Relaxed structures from a DFT study of these cases:
- an O vacancy with added 2 F near the interface of amorphous SiO2 on amorphous InGaZnO4 (model 2)
- an O vacancy near the interface of amorphous SiO2 on amorphous InGaZnO4 (model 2)

They can include metastable forms and reference structures, such as a clean host or a free molecule. Learned potentials proposed many of the starting structures, and made any amorphous part.

A periodic cell (F2Ga20In20O149Si35Zn20), relaxed in r2SCAN:
246
Lattice="11 0 0 0 11 0 0 0 26.7144" pbc="T T T"
O 4.729 3.21 0.004
In 8.345 5.81 0.104
In 10.99 9.042 0.109
Zn 9.002 1.188 0.246
O 6.968 1.484 0.164
O 3.524 9.077 0.183
Zn 10.696 3.563 0.625
O 7.211 3.978 0.568
O 6.634 6.919 0.758
O 6.779 9.511 0.937
Zn 5.896 0.213 1.014
O 9.724 10.57 0.987
Ga 2.535 10.543 1.118
Zn 2.674 7.585 1.278
O 9.73 7.846 1.352
Zn 2.329 2.562 1.738
O 3.939 6.23 1.7
O 4.22 0.076 1.804
O 9.53 2.435 1.803
O 1.443 9.199 1.837
O 1.005 4.096 2.022
O 9.056 5.351 2.095
O 1.609 0.859 2.171
In 8.473 9.253 2.285
Zn 10.552 0.741 2.447
Zn 10.693 6.567 2.374
In 7.88 3.451 2.598
In 5.692 6.661 2.618
O 3.489 3.312 3.009
O 1.476 6.844 2.952
In 2.811 5.243 3.188
O 6.593 1.996 3.349
O 7.451 7.642 3.454
Ga 4.572 10.25 3.45
O 8.936 10.839 3.538
O 6.741 5.067 3.643
Ga 1.634 8.593 3.648
O 3.551 8.737 3.693
O 6.374 10.19 3.746
In 0.045 3.606 3.792
Ga 8.478 6 3.839
Zn 4.81 2.379 4.01
Zn 1.926 0.841 4.261
O 0.154 1.64 4.253
Ga 7.358 0.678 4.434
O 9.139 4.089 4.403
O 4.423 6.238 4.425
O 10.053 6.753 4.434
O 3.875 0.604 4.489
O 0.929 10.019 4.621
Zn 10.087 0.086 5.142
O 1.531 4.649 5.07
Zn 6.892 8.682 5.103
Ga 5.729 5.128 5.326
Ga 3.724 7.703 5.455
O 1.807 7.773 5.539
O 8.647 1.36 5.634
O 4.579 3.625 5.594
O 5.046 8.994 5.954
Ga 2.767 3.609 6.09
In 0.25 6.332 6.109
O 6.66 6.726 6.102
O 8.335 9.562 6.063
O 6.201 0.94 6.206
O 2.358 1.795 6.203
In 9.051 3.264 6.404
O 7.044 4.219 6.395
In 4.332 0.039 6.492
Ga 1.101 9.478 6.455
O 10.984 10.96 6.926
O 4.003 6.661 7.03
O 9.556 5.331 7.125
Zn 6.166 2.665 7.232
O 2.711 9.854 7.245
Zn 7.903 0.391 7.268
Ga 0.901 1.486 7.341
Ga 7.737 5.79 7.299
O 10.918 3.034 7.376
O 10.886 8.302 7.412
Zn 5.594 7.737 7.478
Ga 9.072 8.817 7.534
O 2.806 4.08 7.86
O 8.054 2.275 8.088
O 1.116 6.103 8.16
Ga 3.003 5.905 8.339
O 8.171 7.425 8.352
O 4.471 0.562 8.562
Zn 0.124 4.468 8.675
O 8.436 10.125 8.739
Zn 3.4 2.473 8.815
O 1.734 1.397 8.979
O 5.425 3.008 8.975
O 7.199 5.231 9.042
O 5.443 8.7 9.056
Ga 0.715 7.796 9.194
In 3.56 9.683 9.153
O 2.631 7.724 9.588
Ga 8.646 2.679 9.753
O 4.139 5.662 9.811
Ga 8.753 6.13 9.767
Ga 5.663 4.601 9.863
Zn 9.968 10.539 9.915
O 10.011 1.484 10.03
O 0.639 9.554 9.981
O 9.532 4.358 10.085
O 10.326 7.093 10.139
In 7.155 8.882 10.185
In 5.262 1.239 10.443
Ga 0.747 1.975 10.383
O 1.129 3.807 10.649
O 3.7 2.584 10.808
O 7.405 2.068 11.025
Ga 3.733 7.061 11.123
O 3.607 10.592 11.053
O 7.935 7.065 11.157
O 6.21 10.516 11.283
O 8.873 9.692 11.421
Ga 2.805 3.946 11.556
O 5.877 4.686 11.697
In 1.668 10.078 11.74
Zn 10.681 4.59 11.805
O 5.373 7.749 11.828
O 0.903 1.018 11.902
O 2.994 5.7 12.218
In 9.726 7.881 12.191
In 7.811 0.363 12.285
O 2.834 8.326 12.352
Zn 6.798 3.263 12.568
In 6.752 6.306 12.733
O 10.924 6.252 12.652
In 4.63 9.58 12.651
O 10.324 3.066 13.179
Zn 1.521 7.077 13.198
O 6.095 1.681 13.313
O 2.622 3.405 13.318
O 0.358 8.973 13.304
O 8.082 4.49 13.362
In 1.151 1.893 13.731
O 8.273 7.436 13.806
O 2.193 10.78 13.801
O 8.593 0.205 14.077
Si 9.293 3.808 14.211
In 3.465 5.041 14.235
O 5.46 10.41 14.304
O 5.345 6.099 14.392
Si 1.057 9.879 14.499
Si 5.566 0.972 14.691
F 10.193 4.903 14.893
O 2.236 6.521 15.068
O 10.976 10.938 15.082
O 4.123 1.559 15.191
Si 9.383 10.662 15.332
O 8.671 2.878 15.375
Si 8.33 7.749 15.396
O 1.593 2.446 15.608
O 4.18 8.143 15.65
O 9.174 9.094 15.646
Si 5.403 7.082 15.718
O 1.615 8.97 15.699
O 6.565 1.355 15.924
O 6.775 7.88 15.86
Si 2.636 7.78 16.036
Si 3.096 2.396 16.095
O 3.805 3.966 16.15
O 8.996 6.609 16.311
Si 8.028 1.823 16.432
O 8.971 0.527 16.625
O 5.15 6.082 16.96
F 10.331 4.565 17.359
Si 4.602 4.652 17.446
O 3.053 1.979 17.641
Si 9.336 5.756 17.622
O 2.573 7.563 17.626
O 8.006 2.475 17.91
O 5.792 3.71 17.93
O 7.971 5.125 18.193
O 0.675 0.88 18.504
Si 7.274 3.725 18.595
O 3.59 4.86 18.661
O 10.046 6.7 18.697
Si 1.973 1.85 18.828
Si 2.635 7.977 19.19
O 1.406 3.274 19.339
O 2.99 9.531 19.447
O 9.873 9.841 19.494
Si 10.833 0.157 19.7
O 1.23 7.57 19.841
O 2.898 1.153 19.968
O 3.752 7.112 19.963
Si 3.84 5.515 20.132
Si 10.873 6.754 20.078
O 7.255 3.608 20.205
O 9.901 1.26 20.469
Si 2.579 10.675 20.532
O 0.16 5.249 20.629
Si 1.304 4.094 20.732
O 5.315 5.254 20.666
O 0.986 10.611 20.716
Si 9.4 9.156 20.927
O 2.702 4.857 21.067
O 9.998 7.671 21.08
O 7.794 9.162 21.194
Si 6.45 4.376 21.389
Si 9.364 0.798 21.94
O 1.052 2.973 21.87
O 3.257 10.522 21.958
O 7.747 0.673 22.076
O 9.877 10.233 22.087
O 5.708 3.271 22.292
O 7.369 5.364 22.251
Si 7.269 10.128 22.413
O 5.685 9.934 22.468
O 9.99 1.794 23.036
Si 4.38 10.641 23.083
Si 0.478 2.406 23.259
O 9.638 5.086 23.445
O 8.612 7.437 23.425
O 4.799 1.134 23.505
Si 8.206 5.865 23.546
Si 5.221 2.669 23.682
O 7.872 9.836 23.899
O 1.347 1.285 24.064
O 3.878 3.415 24.247
O 0.531 3.603 24.323
O 0.937 6.112 24.325
O 3.796 9.916 24.391
Si 8.832 8.652 24.472
Si 10.781 5 24.555
O 6.404 2.871 24.782
O 7.503 5.574 24.941
O 3.248 7.346 24.869
O 10.314 9.047 24.882
Si 3.99 8.688 25.407
Si 2.052 6.419 25.453
O 5.585 8.408 25.461
Si 1.178 1.299 25.692
Si 3.418 3.562 25.784
O 8.144 8.142 25.881
O 2.702 4.99 25.994
O 10.214 4.997 26.094
O 10.758 1.876 26.214
O 2.353 2.384 26.31
O 1.51 10.835 26.283
Si 6.336 2.945 26.403
Si 6.701 8.279 26.593
O 1.303 7.196 26.651

A periodic cell (F2Ga20In20O149Si35Zn20), relaxed in r2SCAN:
246
Lattice="11 0 0 0 11 0 0 0 26.7144" pbc="T T T"
In 8.369 5.808 0.1
In 0.002 9.04 0.112
Zn 9.02 1.175 0.242
O 6.984 1.472 0.153
O 3.533 9.074 0.185
O 7.237 3.969 0.546
Zn 10.706 3.55 0.624
O 6.662 6.922 0.754
O 6.789 9.51 0.937
Zn 5.911 0.216 1.032
O 9.736 10.562 0.998
Ga 2.546 10.54 1.127
Zn 2.674 7.581 1.271
O 9.734 7.83 1.34
Zn 2.341 2.558 1.73
O 3.942 6.231 1.694
O 4.228 0.074 1.811
O 9.535 2.426 1.801
O 1.445 9.194 1.835
O 1.008 4.087 2.024
O 9.059 5.339 2.095
O 1.615 0.86 2.175
In 8.479 9.237 2.285
Zn 10.692 6.554 2.375
Zn 10.553 0.732 2.454
In 7.876 3.438 2.588
In 5.697 6.655 2.606
O 1.474 6.838 2.949
O 3.517 3.322 2.975
In 2.812 5.238 3.185
O 6.585 1.981 3.338
O 7.45 7.634 3.458
Ga 4.558 10.25 3.461
O 8.924 10.825 3.543
O 6.732 5.057 3.636
Ga 1.62 8.587 3.649
O 3.532 8.74 3.701
In 0.036 3.599 3.789
Ga 8.471 5.984 3.838
O 6.358 10.18 3.756
Zn 4.803 2.377 4.008
Zn 1.907 0.83 4.271
O 0.143 1.633 4.258
Ga 7.344 0.665 4.433
O 9.126 4.071 4.399
O 4.416 6.239 4.416
O 10.046 6.738 4.431
O 3.852 0.61 4.489
O 0.906 10.01 4.621
Zn 10.07 0.082 5.15
O 1.522 4.633 5.07
Zn 6.873 8.673 5.11
Ga 5.712 5.121 5.319
Ga 3.707 7.7 5.453
O 1.784 7.767 5.542
O 8.622 1.342 5.641
O 4.555 3.621 5.591
O 5.023 8.993 5.961
Ga 2.748 3.601 6.11
In 0.233 6.319 6.109
O 6.639 6.712 6.101
O 8.3 9.561 6.088
O 6.171 0.943 6.207
O 2.345 1.784 6.25
In 9.028 3.238 6.405
O 7.029 4.205 6.386
In 4.3 0.046 6.495
Ga 1.073 9.466 6.458
O 10.962 10.95 6.931
O 3.973 6.652 7.021
O 9.54 5.295 7.112
Zn 6.138 2.665 7.233
O 2.68 9.863 7.245
Zn 7.857 0.373 7.277
Ga 7.724 5.774 7.294
Ga 0.879 1.463 7.384
O 10.884 3.001 7.398
O 10.853 8.297 7.423
Zn 5.572 7.719 7.476
Ga 9.036 8.817 7.562
O 2.779 4.088 7.875
O 8.029 2.252 8.107
O 1.064 6.082 8.158
Ga 2.958 5.925 8.339
O 8.174 7.386 8.335
O 4.43 0.574 8.559
Zn 0.04 4.468 8.658
Zn 3.337 2.477 8.832
O 8.362 10.104 8.772
O 1.679 1.388 9.043
O 5.379 3.03 8.962
O 7.171 5.217 9.036
O 5.408 8.693 9.046
In 3.537 9.677 9.146
Ga 0.655 7.788 9.197
O 2.566 7.725 9.543
Ga 8.603 2.664 9.78
O 4.132 5.712 9.792
Ga 8.704 6.134 9.773
Ga 5.628 4.615 9.865
O 0.498 9.537 10.012
Zn 9.837 10.544 9.992
O 9.967 1.478 10.127
O 9.49 4.35 10.097
O 10.31 7.037 10.183
In 7.042 8.902 10.268
In 5.258 1.283 10.399
Ga 0.705 1.957 10.467
O 1.078 3.784 10.733
O 3.682 2.591 10.818
O 7.34 2.088 11.044
O 3.508 10.565 11.031
Ga 3.698 7.058 11.113
O 7.881 7.077 11.147
O 6.096 10.568 11.299
O 8.744 9.695 11.496
Ga 2.762 3.905 11.606
O 5.846 4.712 11.699
In 1.586 10.066 11.707
Zn 10.619 4.64 11.807
O 5.313 7.824 11.842
O 0.917 1.043 12.028
O 2.978 5.667 12.217
In 9.677 7.895 12.197
O 2.736 8.252 12.281
In 7.644 0.357 12.394
Zn 6.829 3.323 12.57
In 6.688 6.359 12.726
In 4.431 9.623 12.727
O 10.825 6.255 12.753
Zn 1.476 7.031 13.175
O 0.328 9.002 13.284
O 6.136 1.781 13.419
O 10.319 3.279 13.356
O 2.61 3.387 13.376
O 8.056 4.617 13.374
In 1.003 2.026 13.815
O 8.201 7.497 13.787
O 2.425 10.512 13.762
O 8.915 0.629 13.881
In 3.463 5.048 14.239
O 5.59 10.439 14.214
Si 9.207 3.98 14.332
O 5.295 6.168 14.382
Si 1.148 9.831 14.456
Si 5.609 0.973 14.734
O 0.153 0.026 14.967
O 2.196 6.489 15.078
F 9.996 5.03 15.204
Si 9.517 10.897 15.152
O 4.158 1.504 15.25
Si 8.229 7.991 15.323
O 8.478 3.029 15.414
O 9.039 9.379 15.357
O 4.081 8.181 15.641
O 1.631 2.446 15.671
Si 5.344 7.167 15.694
O 1.496 8.915 15.731
O 6.668 8.052 15.784
O 6.631 1.224 15.981
Si 3.145 2.393 16.122
O 3.87 3.961 16.14
Si 2.557 7.751 16.055
Si 8.045 1.863 16.448
O 8.946 7.031 16.397
O 9.173 0.71 16.496
O 5.168 6.142 16.937
Si 4.659 4.69 17.421
O 2.542 7.533 17.644
O 3.113 1.985 17.672
O 5.875 3.779 17.897
Si 8.828 6.494 17.9
O 8.015 2.424 17.961
O 8.136 5.053 17.967
O 0.721 0.852 18.487
Si 7.365 3.766 18.548
O 3.639 4.858 18.637
O 10.279 6.444 18.579
F 7.911 7.499 18.714
Si 2.009 1.829 18.833
Si 2.641 7.959 19.205
O 1.425 3.254 19.332
O 3.016 9.51 19.446
O 9.889 9.811 19.431
Si 10.861 0.117 19.667
O 1.246 7.568 19.891
O 2.916 1.13 19.985
Si 10.922 6.68 20.044
O 3.761 7.091 19.964
Si 3.876 5.497 20.118
O 7.367 3.745 20.162
O 9.932 1.219 20.438
Si 2.594 10.647 20.537
O 5.355 5.266 20.645
Si 1.353 4.053 20.742
O 0.224 5.22 20.691
O 1 10.567 20.693
Si 9.37 9.103 20.844
O 9.914 7.587 20.926
O 2.765 4.798 21.054
O 7.774 9.141 21.153
Si 6.512 4.425 21.369
Si 9.397 0.74 21.903
O 1.105 2.917 21.863
O 7.777 0.649 22.034
O 9.878 10.159 22.018
O 3.253 10.49 21.972
O 7.39 5.431 22.246
O 5.798 3.289 22.262
O 5.693 9.931 22.449
Si 7.278 10.113 22.378
O 10.036 1.72 23.008
Si 4.398 10.649 23.073
Si 0.507 2.362 23.247
O 4.824 1.157 23.434
O 9.646 5.064 23.438
O 8.703 7.449 23.422
Si 8.244 5.892 23.543
Si 5.269 2.682 23.642
O 7.883 9.832 23.864
O 1.383 1.262 24.069
O 3.925 3.425 24.217
O 0.535 3.575 24.295
O 0.95 6.091 24.312
O 3.843 9.955 24.412
Si 10.796 4.974 24.542
Si 8.863 8.678 24.463
O 6.441 2.86 24.759
O 3.241 7.377 24.846
O 7.528 5.611 24.934
O 10.331 9.107 24.887
Si 2.067 6.422 25.434
Si 4.002 8.701 25.406
O 5.593 8.395 25.462
Si 1.205 1.295 25.694
Si 3.451 3.565 25.754
O 8.16 8.168 25.865
O 2.739 4.997 25.96
O 10.231 4.975 26.083
O 10.781 1.867 26.213
O 2.378 2.393 26.291
O 1.534 10.835 26.29
Si 6.362 2.934 26.381
O 1.312 7.188 26.636
Si 6.719 8.281 26.585
O 4.758 3.207 26.69

A periodic cell (F2Ga20In20O149Si35Zn20), relaxed in r2SCAN:
246
Lattice="11 0 0 0 11 0 0 0 26.7144" pbc="T T T"
O 6.978 1.463 0.127
In 8.333 5.795 0.095
In 0.011 9.038 0.137
Zn 9.013 1.179 0.234
O 3.538 9.094 0.179
O 7.231 3.951 0.532
Zn 10.688 3.569 0.621
O 6.632 6.911 0.762
Zn 5.911 0.221 1.027
O 6.776 9.505 0.959
O 9.73 10.569 0.994
Ga 2.548 10.558 1.115
Zn 2.692 7.595 1.274
O 9.751 7.85 1.381
Zn 2.33 2.574 1.711
O 3.94 6.23 1.697
O 4.23 0.084 1.808
O 9.528 2.431 1.798
O 1.462 9.206 1.834
O 0.996 4.099 2.019
O 9.041 5.341 2.088
O 1.613 0.873 2.164
In 8.476 9.24 2.296
Zn 10.548 0.738 2.446
Zn 10.69 6.54 2.381
In 7.867 3.435 2.583
In 5.688 6.655 2.622
O 1.474 6.841 2.947
O 3.508 3.323 2.965
In 2.806 5.239 3.183
O 6.58 1.972 3.327
Ga 4.562 10.245 3.45
O 7.446 7.628 3.464
O 8.922 10.828 3.544
O 6.727 5.048 3.636
Ga 1.626 8.586 3.645
O 3.541 8.733 3.699
In 0.032 3.595 3.784
Ga 8.464 5.979 3.837
O 6.359 10.173 3.759
Zn 4.795 2.372 3.99
Zn 1.91 0.828 4.256
O 0.143 1.629 4.25
Ga 7.339 0.665 4.434
O 9.121 4.064 4.394
O 4.413 6.231 4.42
O 10.044 6.722 4.431
O 3.855 0.602 4.48
O 0.911 10.007 4.615
Zn 10.075 0.08 5.143
O 1.52 4.626 5.064
Zn 6.873 8.668 5.113
Ga 5.71 5.109 5.321
Ga 3.708 7.693 5.455
O 1.786 7.76 5.538
O 8.626 1.337 5.637
O 4.553 3.61 5.579
O 5.028 8.98 5.968
Ga 2.749 3.591 6.1
In 0.234 6.31 6.105
O 6.643 6.698 6.101
O 8.302 9.549 6.094
O 6.178 0.926 6.196
O 2.349 1.773 6.232
In 9.033 3.232 6.401
O 7.028 4.191 6.385
In 4.303 0.033 6.482
Ga 1.073 9.456 6.451
O 10.963 10.939 6.924
O 3.978 6.64 7.018
O 9.541 5.288 7.114
Zn 6.149 2.642 7.223
O 2.683 9.847 7.235
Zn 7.872 0.356 7.273
Ga 7.724 5.758 7.295
Ga 0.886 1.451 7.367
O 10.893 2.991 7.386
O 10.855 8.283 7.415
Zn 5.579 7.702 7.477
Ga 9.038 8.797 7.564
O 2.782 4.072 7.866
O 8.037 2.236 8.096
O 1.073 6.069 8.147
Ga 2.966 5.909 8.333
O 8.165 7.374 8.347
O 4.45 0.533 8.547
Zn 0.068 4.446 8.655
Zn 3.356 2.462 8.822
O 8.375 10.085 8.776
O 5.382 2.996 8.948
O 1.699 1.372 9.018
O 7.186 5.187 9.037
O 5.415 8.645 9.066
In 3.549 9.643 9.13
Ga 0.671 7.771 9.188
O 2.582 7.699 9.543
Ga 8.613 2.639 9.769
Ga 5.634 4.582 9.845
O 4.143 5.684 9.777
Ga 8.726 6.101 9.769
O 0.536 9.522 9.995
Zn 9.866 10.514 9.984
O 9.979 1.453 10.103
O 9.51 4.32 10.089
O 10.315 7.032 10.161
In 7.074 8.851 10.261
In 5.25 1.218 10.399
Ga 0.718 1.938 10.437
O 1.107 3.763 10.703
O 3.696 2.558 10.81
O 7.343 2.03 11.016
O 3.553 10.547 11.018
Ga 3.742 7.03 11.105
O 7.915 7.033 11.161
O 6.127 10.51 11.307
O 8.78 9.653 11.492
Ga 2.787 3.886 11.589
O 5.826 4.682 11.68
In 1.625 10.046 11.692
Zn 10.652 4.596 11.795
O 5.358 7.767 11.854
O 0.917 1.01 11.985
O 3.01 5.648 12.209
In 9.71 7.854 12.204
O 2.79 8.249 12.275
In 7.685 0.324 12.369
Zn 6.753 3.251 12.521
O 10.896 6.226 12.694
In 6.738 6.288 12.728
In 4.49 9.584 12.71
Zn 1.526 7.011 13.158
O 10.345 3.197 13.307
O 8.037 4.487 13.293
O 0.367 8.964 13.277
O 6.108 1.707 13.384
O 2.636 3.361 13.358
O 2.402 10.565 13.734
In 1.061 1.956 13.784
O 8.291 7.374 13.832
O 8.884 0.554 13.916
Si 9.203 3.888 14.249
In 3.507 5.011 14.224
O 5.569 10.391 14.254
O 5.38 6.065 14.395
Si 1.165 9.821 14.441
Si 5.6 0.935 14.729
F 9.919 5.069 15
O 2.263 6.484 15.039
O 0.145 10.977 14.98
Si 9.515 10.826 15.176
O 4.162 1.492 15.264
O 8.552 2.981 15.414
Si 8.351 7.864 15.376
O 9.09 9.293 15.377
O 4.199 8.138 15.55
O 1.626 2.4 15.649
Si 5.428 7.085 15.691
O 1.603 8.915 15.693
O 6.792 7.894 15.853
O 6.636 1.225 15.954
Si 2.669 7.75 15.99
Si 3.132 2.372 16.125
O 3.833 3.947 16.151
Si 8.059 1.824 16.438
O 9.151 0.639 16.518
O 9.144 6.99 16.472
O 5.15 6.104 16.945
Si 4.622 4.666 17.437
F 10.644 5.03 17.404
O 2.693 7.549 17.576
O 3.088 1.989 17.68
Si 9.375 5.934 17.654
O 7.996 2.397 17.948
O 5.826 3.732 17.903
O 8.065 5.026 17.852
O 0.704 0.882 18.545
Si 7.332 3.747 18.509
O 3.621 4.873 18.662
Si 2.007 1.849 18.864
O 9.678 6.691 19.035
Si 2.588 7.958 19.134
O 1.431 3.274 19.362
O 2.903 9.516 19.416
O 1.121 7.507 19.582
O 9.919 9.846 19.569
Si 10.857 0.179 19.75
O 2.936 1.134 19.992
O 3.65 7.118 20.006
O 7.344 3.79 20.124
Si 3.841 5.529 20.138
Si 10.829 6.758 20.162
O 9.908 1.287 20.491
Si 2.589 10.654 20.54
O 0.202 5.264 20.685
O 5.334 5.33 20.654
Si 1.331 4.094 20.756
O 1.004 10.658 20.785
Si 9.497 9.184 21.03
O 2.746 4.821 21.086
Si 6.498 4.463 21.343
O 10.212 7.762 21.27
O 7.887 9.141 21.267
O 1.066 2.968 21.882
O 3.313 10.425 21.931
Si 9.366 0.846 21.968
O 7.751 0.677 22.09
O 5.788 3.322 22.235
O 7.399 5.442 22.228
O 9.918 10.306 22.163
O 5.737 9.899 22.49
Si 7.316 10.123 22.451
O 9.965 1.87 23.052
Si 4.426 10.636 23.055
Si 0.473 2.431 23.272
O 4.825 1.163 23.36
O 9.646 5.106 23.451
O 8.632 7.463 23.463
Si 5.264 2.685 23.605
Si 8.219 5.894 23.551
O 7.905 9.866 23.95
O 1.33 1.29 24.058
O 3.916 3.413 24.192
O 0.553 3.631 24.331
O 0.946 6.139 24.318
O 3.857 9.983 24.41
Si 8.854 8.669 24.516
Si 10.794 5.026 24.558
O 6.431 2.844 24.731
O 3.248 7.402 24.837
O 7.494 5.578 24.929
O 10.339 9.053 24.916
Si 2.079 6.444 25.431
Si 4.009 8.724 25.401
O 5.599 8.41 25.466
Si 1.188 1.311 25.688
Si 3.448 3.571 25.73
O 2.755 5.013 25.933
O 8.158 8.144 25.914
O 10.22 5.016 26.096
O 10.769 1.886 26.214
O 2.367 2.409 26.276
O 1.53 10.852 26.28
Si 6.356 2.925 26.354
O 1.332 7.194 26.647
Si 6.704 8.278 26.608
O 4.754 3.206 26.665

A periodic cell (F2Ga20In20O149Si35Zn20), relaxed in r2SCAN:
246
Lattice="11 0 0 0 11 0 0 0 26.7144" pbc="T T T"
O 6.973 1.46 0.121
In 8.327 5.793 0.089
In 0.006 9.035 0.134
Zn 9.008 1.176 0.229
O 3.532 9.094 0.174
O 7.225 3.948 0.525
Zn 10.681 3.567 0.616
O 6.626 6.91 0.757
Zn 5.907 0.221 1.027
O 6.771 9.504 0.956
O 9.725 10.566 0.991
Ga 2.542 10.557 1.111
Zn 2.687 7.594 1.27
O 9.746 7.847 1.376
Zn 2.324 2.573 1.705
O 3.933 6.228 1.692
O 4.224 0.082 1.804
O 9.522 2.428 1.793
O 1.457 9.205 1.83
O 0.989 4.098 2.015
O 9.034 5.338 2.083
O 1.607 0.872 2.159
In 8.471 9.236 2.292
Zn 10.542 0.736 2.441
Zn 10.684 6.536 2.376
In 7.859 3.432 2.578
In 5.682 6.652 2.617
O 1.467 6.839 2.942
O 3.503 3.321 2.957
In 2.799 5.237 3.179
O 6.572 1.967 3.32
Ga 4.555 10.242 3.446
O 7.44 7.625 3.46
O 8.915 10.825 3.54
O 6.719 5.045 3.631
Ga 1.618 8.583 3.641
O 3.533 8.731 3.696
In 0.024 3.592 3.78
Ga 8.458 5.975 3.833
O 6.351 10.169 3.756
Zn 4.787 2.369 3.985
O 0.136 1.626 4.245
Zn 1.902 0.825 4.252
Ga 7.331 0.661 4.43
O 9.114 4.061 4.389
O 4.407 6.229 4.415
O 10.038 6.718 4.426
O 3.847 0.6 4.475
O 0.903 10.004 4.611
Zn 10.067 0.078 5.139
O 1.513 4.622 5.06
Zn 6.866 8.665 5.11
Ga 5.703 5.106 5.316
Ga 3.7 7.691 5.45
O 1.778 7.758 5.533
O 8.618 1.334 5.633
O 4.545 3.607 5.573
O 5.02 8.977 5.965
Ga 2.741 3.588 6.097
In 0.227 6.306 6.101
O 6.636 6.695 6.098
O 8.294 9.546 6.091
O 6.171 0.923 6.192
O 2.341 1.77 6.229
In 9.025 3.228 6.397
O 7.02 4.188 6.38
Ga 1.065 9.453 6.447
In 4.294 0.031 6.477
O 10.955 10.936 6.92
O 3.97 6.636 7.012
O 9.533 5.283 7.109
Zn 6.142 2.638 7.22
O 2.674 9.845 7.231
Zn 7.864 0.352 7.269
Ga 7.717 5.754 7.291
Ga 0.879 1.448 7.364
O 10.885 2.987 7.381
O 10.847 8.28 7.412
Zn 5.571 7.698 7.473
Ga 9.03 8.794 7.561
O 2.774 4.07 7.863
O 8.03 2.232 8.093
O 1.063 6.065 8.142
Ga 2.957 5.907 8.328
O 8.159 7.369 8.342
O 4.442 0.53 8.542
Zn 0.055 4.444 8.649
Zn 3.347 2.46 8.819
O 8.365 10.082 8.774
O 5.374 2.993 8.944
O 1.69 1.369 9.016
O 7.179 5.184 9.033
O 5.407 8.641 9.062
In 3.541 9.639 9.125
Ga 0.661 7.768 9.183
O 2.572 7.695 9.534
Ga 8.605 2.634 9.767
Ga 5.626 4.579 9.84
O 4.137 5.684 9.771
Ga 8.717 6.098 9.765
O 0.523 9.518 9.992
Zn 9.853 10.511 9.984
O 9.971 1.449 10.104
O 9.502 4.317 10.085
O 10.309 7.026 10.158
In 7.062 8.849 10.261
In 5.242 1.216 10.393
Ga 0.71 1.933 10.437
O 1.099 3.758 10.704
O 3.689 2.555 10.806
O 7.333 2.027 11.013
O 3.543 10.543 11.011
Ga 3.736 7.026 11.1
O 7.908 7.03 11.157
O 6.116 10.509 11.304
O 8.768 9.65 11.491
Ga 2.779 3.881 11.587
O 5.817 4.681 11.675
In 1.616 10.043 11.686
Zn 10.643 4.595 11.79
O 5.35 7.766 11.851
O 0.915 1.008 11.988
O 3.005 5.643 12.204
In 9.702 7.852 12.201
O 2.78 8.242 12.264
In 7.672 0.32 12.371
Zn 6.745 3.249 12.515
O 10.886 6.223 12.694
In 6.73 6.287 12.724
In 4.475 9.582 12.709
Zn 1.52 7.005 13.15
O 10.335 3.202 13.308
O 8.027 4.487 13.288
O 0.36 8.963 13.271
O 6.105 1.708 13.387
O 2.63 3.358 13.357
O 2.409 10.546 13.728
In 1.047 1.962 13.783
O 8.284 7.372 13.83
O 8.889 0.559 13.904
Si 9.19 3.889 14.247
In 3.503 5.008 14.219
O 5.568 10.389 14.245
O 5.375 6.065 14.391
Si 1.164 9.816 14.434
Si 5.596 0.931 14.728
F 9.9 5.07 15.005
O 2.258 6.48 15.033
O 0.147 10.977 14.97
Si 9.516 10.829 15.165
O 4.158 1.486 15.264
O 8.536 2.98 15.408
Si 8.344 7.869 15.371
O 9.083 9.297 15.366
O 4.191 8.137 15.543
O 1.621 2.398 15.648
Si 5.422 7.087 15.686
O 1.593 8.909 15.69
O 6.785 7.897 15.848
O 6.633 1.213 15.954
Si 2.662 7.747 15.984
Si 3.128 2.37 16.122
O 3.831 3.945 16.146
Si 8.054 1.819 16.434
O 9.154 0.642 16.507
O 9.137 7.001 16.473
O 5.144 6.105 16.939
Si 4.62 4.666 17.431
F 10.655 5.053 17.399
Si 9.375 5.941 17.65
O 2.689 7.545 17.57
O 3.085 1.989 17.677
O 8.073 5.018 17.84
O 7.992 2.391 17.945
O 5.827 3.734 17.893
O 0.7 0.881 18.541
Si 7.333 3.745 18.502
O 3.62 4.87 18.657
Si 2.004 1.847 18.86
O 9.665 6.691 19.038
Si 2.58 7.955 19.128
O 1.426 3.273 19.358
O 2.895 9.513 19.409
O 1.112 7.504 19.572
O 9.915 9.846 19.566
Si 10.852 0.179 19.746
O 2.932 1.131 19.989
O 3.641 7.116 20.001
O 7.341 3.793 20.116
Si 3.837 5.527 20.134
Si 10.822 6.758 20.159
O 9.903 1.286 20.487
Si 2.583 10.651 20.535
O 5.33 5.332 20.649
O 0.198 5.263 20.681
Si 1.327 4.093 20.752
O 0.999 10.657 20.782
Si 9.494 9.184 21.027
O 2.743 4.818 21.081
Si 6.495 4.463 21.337
O 10.212 7.763 21.268
O 7.883 9.139 21.264
O 1.061 2.967 21.878
O 3.31 10.418 21.925
Si 9.361 0.846 21.964
O 7.746 0.676 22.086
O 5.785 3.322 22.229
O 7.396 5.442 22.223
O 9.914 10.306 22.16
Si 7.312 10.122 22.448
O 5.733 9.896 22.487
O 9.959 1.871 23.048
Si 4.421 10.635 23.049
O 4.818 1.163 23.349
Si 0.468 2.43 23.268
O 9.642 5.106 23.447
Si 8.214 5.893 23.546
O 8.627 7.462 23.46
Si 5.259 2.684 23.597
O 7.902 9.866 23.947
O 1.324 1.289 24.053
O 3.912 3.412 24.186
O 0.548 3.631 24.327
O 0.941 6.138 24.314
O 3.852 9.984 24.405
Si 8.849 8.667 24.513
Si 10.789 5.025 24.554
O 6.425 2.84 24.724
O 3.243 7.403 24.832
O 7.488 5.576 24.923
O 10.334 9.051 24.913
Si 2.075 6.444 25.425
Si 4.004 8.725 25.396
O 5.594 8.411 25.462
Si 1.183 1.31 25.683
Si 3.443 3.569 25.724
O 2.751 5.012 25.927
O 8.153 8.142 25.911
O 10.215 5.016 26.091
O 10.763 1.884 26.209
O 2.362 2.408 26.27
Si 6.351 2.921 26.348
O 1.524 10.851 26.276
O 1.328 7.193 26.642
Si 6.698 8.277 26.604
O 4.749 3.203 26.658
